Relaxed structures from a DFT study of Co substituting for Cu at the (112)[1-10] symmetric tilt grain boundary in θ-CuAl2

They can include metastable forms and reference structures, such as a clean host or a free molecule. Learned potentials proposed many of the starting structures, and made any amorphous part.

A periodic cell (Al92CoCu45), relaxed in r2SCAN with the first 26 atoms held:
138
Lattice="8.4873 4.8752 0 0 9.7504 0 0 0 24.1337" pbc="T T T"
Cu 2.206 10.492 0.028
Al 5.259 6.214 0.235
Cu 5.397 8.657 0.212
Al 5.373 11.349 0.301
Al 1.018 3.475 0.866
Al 1.043 8.431 1.056
Cu 7.33 7.245 1.544
Cu 3.241 7.186 1.645
Cu 7.439 12.091 1.563
Cu 3.236 2.311 1.651
Al 3.938 4.649 1.85
Al 6.684 4.675 1.794
Al 3.839 9.618 1.832
Al 6.823 9.653 1.849
Cu 1.075 7.252 22.241
Cu 5.279 7.357 22.188
Al 4.603 9.841 22.171
Cu 5.276 12.266 22.185
Cu 1.073 2.346 22.286
Al 7.438 8.477 22.813
Al 7.352 13.242 23.09
Al 3.236 3.047 23.456
Al 3.141 7.976 23.458
Al 8.261 5.855 23.911
Al 8.46 10.733 23.936
Cu 2.489 5.522 24.067
Al 1.085 1.112 2.41
Al 1.13 5.883 2.397
Al 5.322 7.299 3.091
Al 5.346 12.124 3.08
Cu 7.449 6.047 3.745
Al 2.419 3.531 3.827
Cu 3.231 6.003 3.816
Al 2.442 8.404 3.834
Al 8.247 8.432 3.796
Cu 3.221 10.89 3.836
Cu 7.491 10.924 3.804
Al 8.255 13.328 3.769
Al 5.345 4.733 4.457
Al 5.354 9.612 4.481
Al 1.097 1.227 5.221
Al 1.114 6.091 5.23
Cu 7.471 4.851 5.837
Al 3.994 2.372 5.91
Cu 3.218 4.801 5.906
Al 3.989 7.244 5.91
Al 6.712 7.288 5.875
Cu 3.235 9.691 5.911
Cu 7.472 9.733 5.895
Al 6.704 12.166 5.86
Al 1.092 3.559 6.537
Al 1.108 8.451 6.508
Al 5.347 4.91 7.276
Al 5.343 9.793 7.334
Al 8.246 6.138 7.944
Cu 7.477 13.417 7.915
Cu 3.242 3.598 7.993
Al 2.446 6.055 7.984
Cu 3.212 8.479 7.996
Cu 7.467 8.519 7.965
Al 2.436 10.935 7.993
Al 8.254 11.059 7.989
Al 5.353 7.226 8.632
Al 5.426 12.153 8.666
Al 1.091 3.647 9.322
Al 1.05 8.637 9.298
Al 6.747 4.883 9.881
Al 6.798 9.932 9.882
Al 3.961 9.699 10.028
Cu 3.204 2.349 10.108
Al 3.859 4.775 10.083
Cu 3.214 7.266 10.114
Cu 7.393 7.351 10.179
Co 7.455 12.27 10.227
Al 1.006 6.127 10.6
Al 1.137 1.371 11.033
Al 5.289 11.669 11.336
Al 5.333 6.592 11.405
Al 0.225 8.738 11.812
Al 0.032 3.87 11.858
Cu 5.962 9.069 11.967
Cu 6.306 4.143 12.139
Cu 3.015 5.933 12.217
Al 3.225 8.373 12.313
Al 3.097 3.257 12.361
Al 7.517 11.227 12.677
Al 7.44 6.2 13.133
Cu 1.039 2.534 13.639
Cu 1.154 7.398 13.64
Cu 5.251 7.45 13.72
Cu 5.24 12.317 13.707
Al 1.794 9.948 13.844
Al 1.621 4.985 13.891
Al 4.613 5.021 13.873
Al 4.55 9.989 13.879
Al 7.344 8.815 14.422
Al 7.405 13.47 14.462
Al 3.136 2.512 15.134
Al 3.168 7.35 15.165
Al 0.229 1.305 15.828
Cu 1.032 8.598 15.815
Cu 0.983 3.711 15.851
Cu 5.259 3.743 15.885
Al 0.228 6.211 15.858
Al 6.034 6.227 15.879
Cu 5.259 8.645 15.874
Al 6.049 11.105 15.889
Al 3.129 5.021 16.524
Al 3.134 9.909 16.522
Al 7.367 8.537 17.279
Al 7.384 13.414 17.281
Al 1.778 2.473 17.928
Cu 1.013 4.915 17.928
Al 1.775 7.353 17.93
Cu 1.009 9.791 17.91
Cu 5.253 4.942 17.961
Al 4.492 7.385 17.957
Cu 5.255 9.829 17.973
Al 4.484 12.258 17.963
Al 7.38 6.195 18.583
Al 7.383 11.066 18.592
Al 3.134 4.852 19.364
Al 3.128 9.733 19.35
Cu 1.003 1.234 20.011
Al 0.2 3.614 19.988
Al 6.036 3.683 20.048
Cu 1.003 6.114 20.012
Cu 5.258 6.15 20.047
Al 0.216 8.5 19.997
Al 6.027 8.567 20.062
Cu 5.258 11.013 20.069
Al 3.125 2.503 20.688
Al 3.131 7.392 20.68
Al 7.382 5.945 21.374
Al 7.394 10.927 21.399
Al 1.725 4.747 21.909
Al 1.754 9.657 21.921
Al 4.547 4.928 22.077

A periodic cell (Al92CoCu45), relaxed in r2SCAN with the first 26 atoms held:
138
Lattice="8.4873 4.8752 0 0 9.7504 0 0 0 24.1337" pbc="T T T"
Cu 2.206 10.492 0.028
Al 5.259 6.214 0.235
Cu 5.397 8.657 0.212
Al 5.373 11.349 0.301
Al 1.018 3.475 0.866
Al 1.043 8.431 1.056
Cu 7.33 7.245 1.544
Cu 3.241 7.186 1.645
Cu 7.439 12.091 1.563
Cu 3.236 2.311 1.651
Al 3.938 4.649 1.85
Al 6.684 4.675 1.794
Al 3.839 9.618 1.832
Al 6.823 9.653 1.849
Cu 1.075 7.252 22.241
Cu 5.279 7.357 22.188
Al 4.603 9.841 22.171
Cu 5.276 12.266 22.185
Cu 1.073 2.346 22.286
Al 7.438 8.477 22.813
Al 7.352 13.242 23.09
Al 3.236 3.047 23.456
Al 3.141 7.976 23.458
Al 8.261 5.855 23.911
Al 8.46 10.733 23.936
Cu 2.489 5.522 24.067
Al 1.092 1.109 2.411
Al 1.135 5.883 2.397
Al 5.325 7.297 3.091
Al 5.348 12.128 3.077
Cu 7.457 6.043 3.745
Al 2.432 3.535 3.836
Cu 3.238 6.004 3.822
Al 2.448 8.409 3.836
Al 8.259 8.43 3.786
Cu 3.23 10.895 3.841
Cu 7.496 10.931 3.799
Al 8.262 13.331 3.768
Al 5.357 4.731 4.465
Al 5.36 9.614 4.474
Al 1.107 1.23 5.224
Al 1.126 6.102 5.231
Cu 7.488 4.849 5.846
Al 4.008 2.379 5.92
Cu 3.237 4.808 5.918
Al 4.003 7.252 5.907
Al 6.728 7.287 5.867
Cu 3.244 9.699 5.916
Cu 7.485 9.725 5.87
Al 6.719 12.168 5.879
Al 1.118 3.573 6.548
Al 1.121 8.449 6.536
Al 5.367 4.894 7.285
Al 5.376 9.795 7.319
Al 8.296 6.141 7.927
Cu 7.506 8.537 7.948
Al 8.286 11.032 7.94
Cu 7.499 13.416 7.949
Cu 3.241 3.627 8.026
Al 2.461 6.071 8.006
Cu 3.252 8.491 7.998
Al 2.484 10.947 8.021
Al 5.373 7.237 8.574
Al 5.377 12.138 8.659
Al 1.126 8.708 9.33
Al 1.112 3.731 9.37
Al 6.721 5.005 9.853
Al 6.849 9.889 9.912
Al 4.095 9.655 10.026
Cu 3.247 2.353 10.128
Al 3.921 4.816 10.132
Cu 3.187 7.272 10.115
Cu 7.445 7.366 10.129
Cu 7.435 12.323 10.204
Al 1.056 6.169 10.835
Al 1.162 1.415 11.062
Al 5.365 6.838 11.352
Al 5.271 11.548 11.426
Al 0.201 8.804 11.849
Al 8.418 8.747 11.881
Co 6.007 9.203 11.995
Cu 6.233 4.159 12.076
Cu 3.142 6.009 12.294
Al 3.299 8.45 12.296
Al 3.14 3.283 12.366
Al 7.411 11.123 12.938
Al 7.418 6.203 13.1
Cu 1.042 2.526 13.61
Cu 1.127 7.376 13.576
Cu 5.234 7.428 13.715
Cu 5.237 12.37 13.743
Al 1.619 4.968 13.842
Al 4.626 5.029 13.931
Al 1.847 9.949 13.854
Al 4.639 9.995 13.867
Al 7.291 8.745 14.405
Al 7.386 13.512 14.461
Al 3.129 2.503 15.134
Al 3.149 7.335 15.122
Al 0.238 1.293 15.807
Cu 0.969 3.707 15.826
Al 0.223 6.196 15.816
Cu 1.025 8.582 15.788
Cu 5.25 3.751 15.92
Al 6.046 6.239 15.903
Cu 5.233 8.632 15.886
Al 6.039 11.111 15.91
Al 3.116 5.024 16.521
Al 3.127 9.898 16.511
Al 7.355 8.538 17.264
Al 7.386 13.408 17.276
Al 1.764 2.466 17.911
Cu 0.998 4.909 17.91
Al 1.764 7.343 17.911
Cu 1.006 9.779 17.9
Cu 5.248 4.945 17.977
Al 4.477 7.384 17.97
Cu 5.245 9.825 17.978
Al 4.468 12.259 17.975
Al 7.38 6.192 18.581
Al 7.376 11.06 18.589
Al 3.119 9.726 19.348
Al 3.125 4.854 19.36
Cu 1 1.232 20.004
Al 0.201 3.611 19.982
Cu 0.998 6.108 20.003
Al 0.215 8.495 19.989
Al 6.036 3.68 20.052
Cu 5.259 6.15 20.053
Al 6.025 8.566 20.064
Cu 5.253 11.012 20.071
Al 3.121 2.502 20.685
Al 3.127 7.388 20.68
Al 7.385 5.94 21.376
Al 7.395 10.927 21.398
Al 1.726 4.748 21.905
Al 1.755 9.656 21.918
Al 4.545 4.929 22.079

A slab (Al92CoCu45, net moment 0.1 μB), relaxed in r2SCAN with the first 26 atoms held:
138
Lattice="8.4873 4.8752 0 0 9.7504 0 0 0 36.73" pbc="T T F"
Al 4.653 9.861 16.33
Cu 5.326 12.283 16.344
Cu 1.134 2.365 16.442
Cu 1.128 7.278 16.404
Cu 5.34 7.372 16.353
Al 7.498 8.501 16.944
Al 7.402 13.268 17.236
Al 3.289 3.054 17.622
Al 3.202 7.982 17.62
Al 0.022 5.878 18.091
Al 8.321 5.877 18.073
Cu 2.542 5.522 18.235
Cu 2.274 10.495 18.33
Al 5.314 6.227 18.544
Cu 5.461 8.673 18.502
Al 5.428 11.358 18.605
Al 1.071 3.484 19.176
Al 1.094 8.432 19.334
Cu 7.394 7.242 19.864
Cu 7.496 12.094 19.878
Cu 3.29 2.313 19.969
Cu 3.291 7.186 19.957
Al 6.75 4.679 20.083
Al 3.899 9.619 20.14
Al 6.899 9.654 20.135
Al 3.986 4.658 20.159
Al 3.205 8.312 6.542
Al 3.199 3.479 6.974
Cu 3.198 6.04 7.179
Al 7.555 6.228 7.542
Al 7.322 11.099 7.535
Al 1.127 4.96 7.657
Al 5.258 4.966 7.691
Cu 1.133 7.433 7.79
Cu 5.27 7.441 7.805
Cu 1.137 2.537 7.919
Cu 5.264 12.292 7.928
Al 1.75 9.943 7.955
Al 4.641 9.947 7.975
Al 7.39 8.646 8.603
Al 7.491 13.516 8.593
Al 3.203 7.391 9.349
Al 3.204 2.398 9.468
Cu 1.093 3.788 10.003
Cu 5.313 3.793 10.024
Al 0.332 6.22 10.02
Al 6.064 6.236 10.045
Cu 1.068 8.614 10.009
Cu 5.325 8.625 10.04
Al 0.315 1.346 10.062
Al 6.083 11.106 10.078
Al 3.202 5.054 10.679
Al 3.195 9.831 10.709
Al 7.441 8.579 11.435
Al 7.439 13.451 11.434
Al 1.838 2.513 12.095
Cu 1.076 4.945 12.101
Cu 5.318 4.96 12.13
Al 1.842 7.388 12.086
Al 4.542 7.403 12.113
Cu 1.065 9.82 12.105
Cu 5.323 9.84 12.145
Al 4.558 12.283 12.119
Al 7.44 6.226 12.746
Al 7.441 11.099 12.754
Al 3.197 4.88 13.522
Al 3.192 9.728 13.518
Al 0.259 3.645 14.15
Cu 1.067 1.268 14.181
Al 6.098 3.705 14.21
Cu 1.061 6.144 14.173
Cu 5.324 6.171 14.213
Al 0.272 8.525 14.164
Al 6.087 8.586 14.226
Cu 5.316 11.037 14.229
Al 3.189 2.526 14.853
Al 3.192 7.405 14.863
Al 7.441 5.952 15.542
Al 7.453 10.952 15.557
Al 1.78 4.774 16.071
Al 1.818 9.681 16.084
Al 4.602 4.947 16.243
Al 1.144 1.105 20.708
Al 1.181 5.895 20.69
Al 5.379 7.301 21.401
Al 5.4 12.129 21.373
Cu 7.511 6.041 22.044
Al 2.464 3.542 22.129
Cu 3.282 6.021 22.127
Al 2.487 8.415 22.14
Al 8.299 8.432 22.088
Cu 3.269 10.902 22.148
Cu 7.544 10.937 22.1
Al 8.307 13.335 22.076
Al 5.396 4.731 22.747
Al 5.399 9.624 22.777
Al 1.145 1.228 23.544
Al 1.158 6.126 23.53
Cu 7.526 4.862 24.145
Al 4.022 2.392 24.232
Cu 3.245 4.822 24.194
Al 4.044 7.272 24.244
Al 6.764 7.28 24.163
Cu 3.277 9.691 24.211
Cu 7.525 9.717 24.161
Al 6.727 12.159 24.152
Al 1.14 3.585 24.863
Al 1.175 8.474 24.892
Al 5.358 4.91 25.515
Al 5.394 9.82 25.604
Al 8.371 6.155 26.227
Cu 7.489 8.559 26.243
Al 8.254 10.996 26.236
Cu 7.527 13.342 26.189
Cu 3.223 3.624 26.305
Al 2.503 6.11 26.275
Al 2.592 10.944 26.319
Cu 3.295 8.516 26.352
Al 5.396 7.296 27.002
Al 5.369 12.196 26.97
Al 1.088 3.527 27.743
Al 1.052 8.536 27.738
Al 6.662 4.995 27.899
Co 7.451 7.213 28.281
Cu 3.288 2.341 28.534
Al 3.449 4.774 28.499
Cu 3.285 7.232 28.512
Al 7.274 9.631 28.51
Cu 7.406 12.242 28.565
Al 1.089 6.086 28.739
Al 3.306 9.658 28.689
Al 0.936 1.187 28.991
Cu 5.37 3.692 29.531
Cu 5.363 8.549 29.487
Al 5.341 11.06 29.62
Al 5.237 6.183 29.802
Al 7.519 4.673 30.405
Al 7.443 7.378 30.604

A slab (Al92CoCu45), relaxed in r2SCAN with the first 26 atoms held:
138
Lattice="8.4873 4.8752 0 0 9.7504 0 0 0 36.73" pbc="T T F"
Al 4.653 9.861 16.33
Cu 5.326 12.283 16.344
Cu 1.134 2.365 16.442
Cu 1.128 7.278 16.404
Cu 5.34 7.372 16.353
Al 7.498 8.501 16.944
Al 7.402 13.268 17.236
Al 3.289 3.054 17.622
Al 3.202 7.982 17.62
Al 0.022 5.878 18.091
Al 8.321 5.877 18.073
Cu 2.542 5.522 18.235
Cu 2.274 10.495 18.33
Al 5.314 6.227 18.544
Cu 5.461 8.673 18.502
Al 5.428 11.358 18.605
Al 1.071 3.484 19.176
Al 1.094 8.432 19.334
Cu 7.394 7.242 19.864
Cu 7.496 12.094 19.878
Cu 3.29 2.313 19.969
Cu 3.291 7.186 19.957
Al 6.75 4.679 20.083
Al 3.899 9.619 20.14
Al 6.899 9.654 20.135
Al 3.986 4.658 20.159
Al 3.204 8.315 6.543
Al 3.198 3.48 6.976
Cu 3.196 6.042 7.177
Al 7.553 6.23 7.545
Al 7.322 11.102 7.538
Al 1.127 4.962 7.66
Al 5.255 4.968 7.695
Cu 1.131 7.435 7.792
Cu 5.268 7.442 7.807
Cu 1.135 2.538 7.92
Cu 5.262 12.294 7.932
Al 1.749 9.945 7.957
Al 4.641 9.949 7.977
Al 7.389 8.649 8.604
Al 7.49 13.518 8.595
Al 3.202 7.392 9.349
Al 3.203 2.4 9.47
Cu 1.092 3.789 10.004
Cu 5.311 3.794 10.027
Al 0.331 6.221 10.023
Al 6.063 6.237 10.047
Cu 1.067 8.614 10.01
Cu 5.324 8.625 10.042
Al 0.314 1.347 10.063
Al 6.083 11.108 10.081
Al 3.2 5.056 10.681
Al 3.194 9.832 10.71
Al 7.44 8.579 11.436
Al 7.438 13.452 11.435
Al 1.837 2.514 12.096
Cu 1.075 4.946 12.102
Cu 5.317 4.962 12.132
Al 1.841 7.389 12.088
Al 4.541 7.404 12.115
Cu 1.065 9.821 12.106
Cu 5.321 9.841 12.147
Al 4.558 12.284 12.122
Al 7.44 6.227 12.746
Al 7.44 11.099 12.753
Al 3.195 4.883 13.523
Al 3.191 9.727 13.518
Cu 1.067 1.269 14.182
Al 0.256 3.646 14.15
Al 6.098 3.705 14.211
Cu 1.059 6.145 14.175
Cu 5.324 6.172 14.214
Al 0.272 8.526 14.164
Al 6.086 8.587 14.228
Cu 5.315 11.037 14.229
Al 3.189 2.526 14.851
Al 3.192 7.406 14.861
Al 7.442 5.955 15.542
Al 7.452 10.952 15.559
Al 1.782 4.774 16.069
Al 1.818 9.681 16.084
Al 4.603 4.947 16.245
Al 1.148 1.101 20.706
Al 1.189 5.895 20.691
Al 5.378 7.295 21.395
Al 5.402 12.132 21.383
Cu 7.514 6.037 22.038
Al 2.472 3.542 22.144
Cu 3.284 6.016 22.14
Al 2.491 8.414 22.142
Al 8.308 8.425 22.074
Cu 7.551 10.941 22.085
Al 8.313 13.334 22.069
Cu 3.273 10.901 22.159
Al 5.392 9.614 22.75
Al 5.397 4.736 22.754
Al 1.141 1.228 23.542
Al 1.165 6.12 23.535
Cu 7.527 4.857 24.141
Al 6.732 7.27 24.115
Cu 7.526 9.719 24.126
Al 6.725 12.154 24.136
Cu 3.254 4.819 24.225
Cu 3.247 9.69 24.231
Al 3.997 2.393 24.27
Al 4.008 7.271 24.274
Al 1.161 3.583 24.868
Al 1.16 8.456 24.906
Al 5.362 4.92 25.525
Al 5.366 9.806 25.511
Cu 7.504 8.488 26.149
Al 8.352 6.167 26.242
Al 8.37 11.012 26.186
Cu 7.505 13.339 26.176
Cu 3.215 3.645 26.369
Al 2.551 6.102 26.37
Cu 3.253 8.527 26.386
Al 2.54 10.964 26.365
Al 5.343 7.303 27.025
Al 5.308 12.163 27.011
Al 0.993 3.627 27.735
Al 1.025 8.51 27.781
Al 6.635 5.026 27.875
Al 6.635 9.842 27.89
Co 7.358 7.345 28.382
Cu 7.352 12.27 28.492
Cu 3.228 2.398 28.579
Cu 3.229 7.27 28.6
Al 3.368 4.832 28.66
Al 3.299 9.719 28.715
Al 0.859 1.247 28.973
Al 0.92 6.072 28.981
Cu 5.333 8.635 29.528
Cu 5.348 3.741 29.555
Al 5.418 6.264 29.798
Al 5.345 11.113 29.831
Al 7.814 8.963 30.089
Al 7.612 4.484 30.293

A slab (Al92CoCu45), relaxed in r2SCAN with the first 26 atoms held:
138
Lattice="8.4873 4.8752 0 0 9.7504 0 0 0 36.73" pbc="T T F"
Al 4.653 9.861 16.33
Cu 5.326 12.283 16.344
Cu 1.134 2.365 16.442
Cu 1.128 7.278 16.404
Cu 5.34 7.372 16.353
Al 7.498 8.501 16.944
Al 7.402 13.268 17.236
Al 3.289 3.054 17.622
Al 3.202 7.982 17.62
Al 0.022 5.878 18.091
Al 8.321 5.877 18.073
Cu 2.542 5.522 18.235
Cu 2.274 10.495 18.33
Al 5.314 6.227 18.544
Cu 5.461 8.673 18.502
Al 5.428 11.358 18.605
Al 1.071 3.484 19.176
Al 1.094 8.432 19.334
Cu 7.394 7.242 19.864
Cu 7.496 12.094 19.878
Cu 3.29 2.313 19.969
Cu 3.291 7.186 19.957
Al 6.75 4.679 20.083
Al 3.899 9.619 20.14
Al 6.899 9.654 20.135
Al 3.986 4.658 20.159
Al 3.191 8.297 6.603
Al 3.104 3.365 7.019
Cu 3.177 6.009 7.19
Al 7.622 6.241 7.483
Al 5.26 4.942 7.64
Al 7.321 11.094 7.567
Al 1.105 4.901 7.651
Cu 1.128 7.417 7.801
Cu 5.256 7.406 7.811
Al 1.779 10.078 7.882
Cu 5.256 12.285 7.945
Co 1.091 2.558 8.047
Al 4.706 9.923 7.954
Al 7.418 8.593 8.59
Al 7.478 13.529 8.586
Al 3.197 7.367 9.367
Al 3.126 2.397 9.468
Al 0.325 1.37 10.026
Cu 5.283 3.785 10.025
Al 0.319 6.245 10.041
Al 6.05 6.207 10.033
Cu 1.082 8.63 9.976
Cu 5.343 8.608 10.032
Cu 1.076 3.826 10.059
Al 6.063 11.106 10.089
Al 3.199 5.046 10.723
Al 3.21 9.828 10.704
Al 7.442 13.468 11.408
Al 7.429 8.589 11.46
Al 1.82 2.52 12.129
Cu 1.064 4.959 12.127
Cu 5.32 4.953 12.14
Al 1.839 7.403 12.084
Al 4.542 7.393 12.106
Cu 1.065 9.833 12.083
Cu 5.315 9.837 12.146
Al 4.539 12.281 12.116
Al 7.446 6.219 12.738
Al 7.429 11.118 12.76
Al 3.197 4.894 13.541
Al 3.185 9.727 13.511
Cu 1.062 1.26 14.185
Al 0.252 3.644 14.169
Al 6.098 3.7 14.21
Cu 1.056 6.155 14.18
Cu 5.327 6.17 14.216
Al 0.273 8.537 14.151
Al 6.084 8.588 14.221
Cu 5.309 11.035 14.232
Al 3.182 2.524 14.847
Al 3.195 7.41 14.863
Al 7.441 5.945 15.544
Al 7.447 10.951 15.563
Al 1.781 4.778 16.075
Al 1.816 9.678 16.086
Al 4.598 4.947 16.245
Al 1.143 1.103 20.707
Al 1.185 5.896 20.694
Al 5.376 7.288 21.395
Al 5.402 12.125 21.387
Cu 7.509 6.038 22.043
Al 2.465 3.542 22.136
Cu 3.275 6.015 22.137
Al 2.487 8.416 22.136
Al 8.301 8.424 22.088
Cu 7.55 10.93 22.091
Al 8.313 13.327 22.069
Cu 3.271 10.902 22.158
Al 5.393 4.733 22.741
Al 5.398 9.606 22.741
Al 1.135 1.23 23.541
Al 1.154 6.109 23.552
Cu 7.524 4.835 24.133
Cu 3.243 4.811 24.217
Al 6.74 7.263 24.151
Cu 3.244 9.69 24.222
Cu 7.527 9.706 24.15
Al 6.742 12.141 24.15
Al 4.002 2.395 24.256
Al 4.001 7.267 24.25
Al 1.145 3.57 24.909
Al 1.147 8.45 24.907
Al 5.359 4.92 25.489
Al 5.36 9.794 25.487
Al 8.349 6.106 26.234
Cu 7.502 8.461 26.22
Al 8.346 10.981 26.244
Cu 7.503 13.34 26.211
Cu 3.228 3.638 26.36
Al 2.528 6.095 26.35
Cu 3.234 8.514 26.361
Al 2.531 10.969 26.356
Al 5.309 7.293 26.992
Al 5.308 12.174 26.992
Al 1.04 3.645 27.783
Al 6.481 5.004 27.849
Al 1.04 8.518 27.777
Al 6.468 9.879 27.85
Cu 7.356 7.359 28.542
Cu 7.357 12.229 28.538
Cu 3.258 2.389 28.595
Al 3.436 4.829 28.608
Cu 3.258 7.265 28.591
Al 3.429 9.703 28.62
Al 1.004 1.218 28.952
Al 1.008 6.096 28.956
Cu 5.365 3.728 29.608
Cu 5.362 8.603 29.613
Al 5.341 6.232 29.931
Al 5.336 11.108 29.938
Al 7.64 4.585 30.193
Al 7.633 9.48 30.195
